Relaxed structures from a DFT study of SiCl2N(C(CH3)(NCH3))(CH3) adsorbed on Ni/Si-terminated NiSi(010) (axes b < a < c)

They can include metastable forms and reference structures, such as a clean host or a free molecule. Learned potentials proposed many of the starting structures, and made any amorphous part.

A slab (C4Cl2H9N2Ni40Si41), relaxed in rev-vdW-DF2 with the first 32 atoms held:
98
Lattice="11.2008 0 0 -5.6004 10.3126 0 0 0 25" pbc="T T F"
Ni 1.742 0.04 6
Ni 7.342 0.04 6
Si -0.473 0.931 6
Si 5.128 0.931 6
Ni 1.058 2.618 6
Ni 6.659 2.618 6
Si 3.273 3.509 6
Si 8.873 3.509 6
Ni 1.742 5.196 6
Ni 7.343 5.196 6
Si -0.473 6.087 6
Si 5.128 6.087 6
Ni 1.058 7.774 6
Ni 6.659 7.774 6
Si -2.328 8.666 6
Si 3.273 8.666 6
Si 2.328 1.647 7.682
Si 7.928 1.647 7.682
Ni -1.058 2.538 7.682
Ni 4.542 2.538 7.682
Si 0.473 4.225 7.682
Si 6.073 4.225 7.682
Ni -1.742 5.117 7.682
Ni 3.858 5.117 7.682
Si -3.273 6.803 7.682
Si 2.328 6.803 7.682
Ni -1.058 7.695 7.682
Ni 4.542 7.695 7.682
Si 0.473 9.382 7.682
Si 6.073 9.382 7.682
Ni -1.742 10.273 7.682
Ni 3.858 10.273 7.682
Ni 7.383 0.047 9.34
Si 5.2 0.946 9.287
Ni 1.024 2.617 9.343
Si 3.257 3.543 9.33
Si -0.442 6.092 9.329
Si -2.38 8.665 9.301
Ni 1.71 0.056 9.366
Si 10.686 0.925 9.376
Ni 6.68 2.635 9.368
Si 8.873 3.474 9.373
Ni 1.741 5.211 9.376
Ni 7.341 5.198 9.39
Si 5.129 6.098 9.356
Ni 1.089 7.798 9.388
Ni 6.637 7.791 9.355
Si 3.294 8.672 9.363
Ni 4.534 2.542 10.939
Ni -1.055 7.725 10.912
Ni -1.711 10.297 10.854
Si 2.372 1.673 10.958
Si 0.395 4.171 11.002
Si 6.032 4.233 11.035
Ni -1.752 5.106 10.978
Si -3.2 6.853 10.996
Si 0.475 9.458 11.028
Si 7.896 1.545 11.098
Ni -1.119 2.473 11.127
Ni 3.903 5.139 11.062
Si 2.373 6.815 11.059
Ni 4.539 7.703 11.062
Si 6.056 9.386 11.069
Ni 3.871 10.222 11.121
Ni 1.866 0.097 12.473
Ni 1.105 2.639 12.517
Ni 6.572 2.633 12.529
Ni 1.704 5.183 12.464
Ni 7.33 5.287 12.483
Ni 0.959 7.811 12.466
Si 3.203 3.475 12.596
Si 8.7 3.521 12.616
Si -0.419 6.048 12.585
Ni 6.853 7.9 12.562
Si -0.313 0.89 12.707
Si 5.046 0.891 12.657
Si 5.262 6.274 12.711
Si -2.194 8.733 12.663
Ni 7.232 0.048 12.751
Si 3.127 8.55 12.758
N 4.532 6.583 14.269
C 3.82 7.845 14.523
Si 10.122 0.215 14.793
Cl 8.017 0.739 14.98
H 5.274 4.774 15.008
H 1.985 6.779 15.043
N 4.732 8.856 15.139
H 3.518 4.965 15.234
C 4.485 5.503 15.253
C 2.61 7.595 15.439
H 1.988 8.494 15.514
H 6.244 7.555 15.827
C 5.613 8.372 16.207
Cl -0.182 1.344 16.289
H 4.664 5.859 16.277
H 2.934 7.322 16.456
H -4.928 9.181 16.538
H 5.047 8.014 17.085

A slab (C4Cl2H9N2Ni40Si41), relaxed in rev-vdW-DF2 with the first 32 atoms held:
98
Lattice="11.2008 0 0 -5.6004 10.3126 0 0 0 25" pbc="T T F"
Ni 1.742 0.04 6
Ni 7.342 0.04 6
Si -0.473 0.931 6
Si 5.128 0.931 6
Ni 1.058 2.618 6
Ni 6.659 2.618 6
Si 3.273 3.509 6
Si 8.873 3.509 6
Ni 1.742 5.196 6
Ni 7.343 5.196 6
Si -0.473 6.087 6
Si 5.128 6.087 6
Ni 1.058 7.774 6
Ni 6.659 7.774 6
Si -2.328 8.666 6
Si 3.273 8.666 6
Si 2.328 1.647 7.682
Si 7.928 1.647 7.682
Ni -1.058 2.538 7.682
Ni 4.542 2.538 7.682
Si 0.473 4.225 7.682
Si 6.073 4.225 7.682
Ni -1.742 5.117 7.682
Ni 3.858 5.117 7.682
Si -3.273 6.803 7.682
Si 2.328 6.803 7.682
Ni -1.058 7.695 7.682
Ni 4.542 7.695 7.682
Si 0.473 9.382 7.682
Si 6.073 9.382 7.682
Ni -1.742 10.273 7.682
Ni 3.858 10.273 7.682
Ni 1.731 0.052 9.344
Si 5.153 0.933 9.322
Ni 6.659 2.629 9.342
Si 3.256 3.513 9.339
Si -0.46 6.091 9.338
Si 5.153 6.094 9.333
Ni 6.651 7.798 9.35
Si -2.366 8.679 9.32
Ni 7.372 0.043 9.357
Si -0.489 0.918 9.367
Ni 1.036 2.621 9.37
Si 8.858 3.51 9.359
Ni 1.745 5.211 9.365
Ni 7.335 5.217 9.407
Ni 1.081 7.787 9.379
Si 3.292 8.675 9.355
Ni -1.079 7.709 10.938
Si 2.347 1.606 11.004
Si 7.924 1.609 11.042
Ni 4.538 2.513 10.986
Si 0.379 4.241 10.984
Ni 3.898 5.122 10.999
Ni -1.769 5.152 11.025
Si 2.409 6.831 11.045
Ni 4.572 7.689 11.023
Si 0.452 9.406 11
Ni -1.711 10.273 10.985
Ni -1.12 2.525 11.063
Si 6.045 4.194 11.053
Si -3.307 6.88 11.094
Si 6.105 9.378 11.084
Ni 3.892 10.233 11.096
Ni 1.042 2.671 12.456
Si 3.139 3.491 12.513
Ni 1.699 5.229 12.466
Ni 7.313 5.247 12.532
Ni 1.047 7.824 12.486
Ni 7.338 0.025 12.568
Ni 1.815 0.091 12.61
Si -0.392 0.933 12.65
Ni 6.646 2.618 12.574
Si -0.414 6.11 12.631
Si -2.299 8.653 12.648
Si 5.209 0.867 12.677
Si 8.745 3.513 12.664
Si 5.217 6.146 12.672
Ni 6.707 7.917 12.775
Si 3.244 8.597 12.757
N 4.305 6.421 14.153
C 4.114 7.833 14.405
N 5.537 8.439 14.605
Si 5.62 10.238 14.679
H 4.445 4.457 14.852
Cl 2.021 0.435 15.209
C 4.025 5.421 15.177
H 2.941 5.276 15.333
H 2.242 7.491 15.404
H 6.348 6.696 15.503
C 3.158 8.076 15.574
H 2.868 9.131 15.638
C 6.267 7.768 15.721
H -3.918 8.177 15.781
H 4.485 5.665 16.149
Cl 10.221 0.646 16.381
H 3.582 7.777 16.545
H 5.767 7.918 16.692

A slab (C4Cl2H9N2Ni40Si41), relaxed in rev-vdW-DF2 with the first 32 atoms held:
98
Lattice="11.2008 0 0 -5.6004 10.3126 0 0 0 25" pbc="T T F"
Ni 1.742 0.04 6
Ni 7.342 0.04 6
Si -0.473 0.931 6
Si 5.128 0.931 6
Ni 1.058 2.618 6
Ni 6.659 2.618 6
Si 3.273 3.509 6
Si 8.873 3.509 6
Ni 1.742 5.196 6
Ni 7.343 5.196 6
Si -0.473 6.087 6
Si 5.128 6.087 6
Ni 1.058 7.774 6
Ni 6.659 7.774 6
Si -2.328 8.666 6
Si 3.273 8.666 6
Si 2.328 1.647 7.682
Si 7.928 1.647 7.682
Ni -1.058 2.538 7.682
Ni 4.542 2.538 7.682
Si 0.473 4.225 7.682
Si 6.073 4.225 7.682
Ni -1.742 5.117 7.682
Ni 3.858 5.117 7.682
Si -3.273 6.803 7.682
Si 2.328 6.803 7.682
Ni -1.058 7.695 7.682
Ni 4.542 7.695 7.682
Si 0.473 9.382 7.682
Si 6.073 9.382 7.682
Ni -1.742 10.273 7.682
Ni 3.858 10.273 7.682
Si -0.434 0.932 9.324
Si 8.825 3.485 9.31
Si -0.428 6.129 9.301
Ni 1.074 7.809 9.33
Ni 6.641 7.789 9.348
Si -2.327 8.692 9.341
Ni 7.351 0.035 9.361
Ni 1.755 0.055 9.362
Si 5.13 0.94 9.367
Ni 1.082 2.629 9.382
Ni 6.64 2.625 9.366
Si 3.286 3.512 9.377
Ni 1.765 5.213 9.401
Ni 7.306 5.202 9.361
Si 5.115 6.098 9.363
Si 3.29 8.649 9.374
Ni -1.773 5.124 10.826
Si 7.965 1.634 11.009
Ni -1.073 2.514 10.979
Si 0.37 4.228 10.968
Si -3.256 6.847 10.984
Ni -1.063 7.719 11.005
Si 6.065 9.349 11.036
Ni 3.894 10.272 10.979
Si 2.37 1.643 11.081
Ni 4.512 2.557 11.095
Si 6.039 4.238 11.065
Ni 3.867 5.133 11.079
Si 2.323 6.851 11.056
Ni 4.525 7.658 11.119
Si 0.507 9.334 11.076
Ni -1.702 10.275 11.051
Ni 1.052 2.693 12.514
Ni 6.734 2.665 12.536
Ni 1.576 5.287 12.526
Ni 7.446 5.255 12.478
Ni 1.73 0.046 12.566
Ni 7.392 0.079 12.567
Si -0.383 0.923 12.639
Si 5.287 0.932 12.616
Si 8.871 3.509 12.633
Si -0.594 6.043 12.574
Ni 6.679 7.781 12.578
Ni 1.078 7.769 12.704
Si -2.401 8.62 12.691
Si 3.249 8.702 12.674
Si 3.147 3.691 12.771
Si 5.252 5.994 12.782
N 3.936 3.974 14.312
C 4.573 5.273 14.559
Si 1.933 5.92 14.638
H 6.476 4.359 15.034
H 3.256 2.162 15.106
N 3.585 6.188 15.15
Cl 0.885 7.706 15.281
H 4.868 7.883 15.256
C 3.962 2.965 15.368
H 4.964 2.514 15.487
C 5.809 5.125 15.456
H 6.381 6.059 15.518
Cl 0.992 4.536 15.925
C 4.103 7.356 15.857
H 3.291 8.063 16.058
H 3.639 3.388 16.332
H 5.519 4.823 16.476
H 4.557 7.071 16.821

A slab (C4Cl2H9N2Ni40Si41), relaxed in rev-vdW-DF2 with the first 32 atoms held:
98
Lattice="11.2008 0 0 -5.6004 10.3126 0 0 0 25" pbc="T T F"
Ni 1.742 0.04 6
Ni 7.342 0.04 6
Si -0.473 0.931 6
Si 5.128 0.931 6
Ni 1.058 2.618 6
Ni 6.659 2.618 6
Si 3.273 3.509 6
Si 8.873 3.509 6
Ni 1.742 5.196 6
Ni 7.343 5.196 6
Si -0.473 6.087 6
Si 5.128 6.087 6
Ni 1.058 7.774 6
Ni 6.659 7.774 6
Si -2.328 8.666 6
Si 3.273 8.666 6
Si 2.328 1.647 7.682
Si 7.928 1.647 7.682
Ni -1.058 2.538 7.682
Ni 4.542 2.538 7.682
Si 0.473 4.225 7.682
Si 6.073 4.225 7.682
Ni -1.742 5.117 7.682
Ni 3.858 5.117 7.682
Si -3.273 6.803 7.682
Si 2.328 6.803 7.682
Ni -1.058 7.695 7.682
Ni 4.542 7.695 7.682
Si 0.473 9.382 7.682
Si 6.073 9.382 7.682
Ni -1.742 10.273 7.682
Ni 3.858 10.273 7.682
Ni 1.766 0.038 9.332
Si -0.464 0.939 9.348
Si 5.137 0.939 9.347
Si 3.259 3.52 9.346
Ni 7.36 5.202 9.334
Si 5.171 6.08 9.322
Si 3.237 8.702 9.299
Ni 7.334 0.063 9.353
Ni 1.055 2.628 9.373
Ni 6.672 2.638 9.412
Si 8.871 3.504 9.352
Ni 1.725 5.206 9.393
Si -0.493 6.103 9.361
Ni 1.03 7.786 9.354
Ni 6.681 7.784 9.365
Si -2.315 8.646 9.379
Ni 4.549 7.743 10.89
Si 2.354 1.604 11.015
Ni 4.548 2.546 11.022
Si 0.4 4.231 11.038
Ni -1.771 5.115 11.033
Ni 3.888 5.145 10.992
Si 2.38 6.859 10.978
Si 0.453 9.344 11.037
Si 6.088 9.41 11.01
Ni -1.717 10.266 11.032
Ni 3.892 10.256 11.022
Si 7.964 1.615 11.067
Ni -1.08 2.527 11.053
Si 6.061 4.285 11.051
Si -3.326 6.741 11.11
Ni -1.116 7.67 11.126
Ni 1.762 5.277 12.435
Ni 1.054 2.634 12.509
Si 3.126 3.516 12.537
Ni 1.082 7.769 12.549
Ni 7.365 0.001 12.557
Ni 1.74 0.08 12.599
Si 5.261 0.893 12.634
Ni 6.657 2.668 12.603
Si 5.052 6.239 12.629
Ni 6.618 7.858 12.576
Si -0.391 0.894 12.66
Si 8.81 3.575 12.651
Si -0.438 6.018 12.718
Si 3.255 8.567 12.694
Si -2.419 8.673 12.706
Ni 7.146 5.255 12.76
N -1.044 5.458 14.266
C -1.928 4.309 14.431
Si 6.581 3.507 14.654
N 7.845 4.792 14.767
H -0.309 3.111 15.196
H 0.215 6.858 15.203
Cl 4.786 4.438 15.326
H 9.298 2.359 15.407
C -1.363 3.313 15.441
C -0.215 5.866 15.415
H -2.818 6.696 15.499
H 0.626 5.173 15.601
C 7.775 5.834 15.806
H 6.736 6.166 15.914
Cl 6.805 2.126 16.237
H -0.809 5.952 16.335
H -1.412 3.685 16.477
H 8.126 5.456 16.782
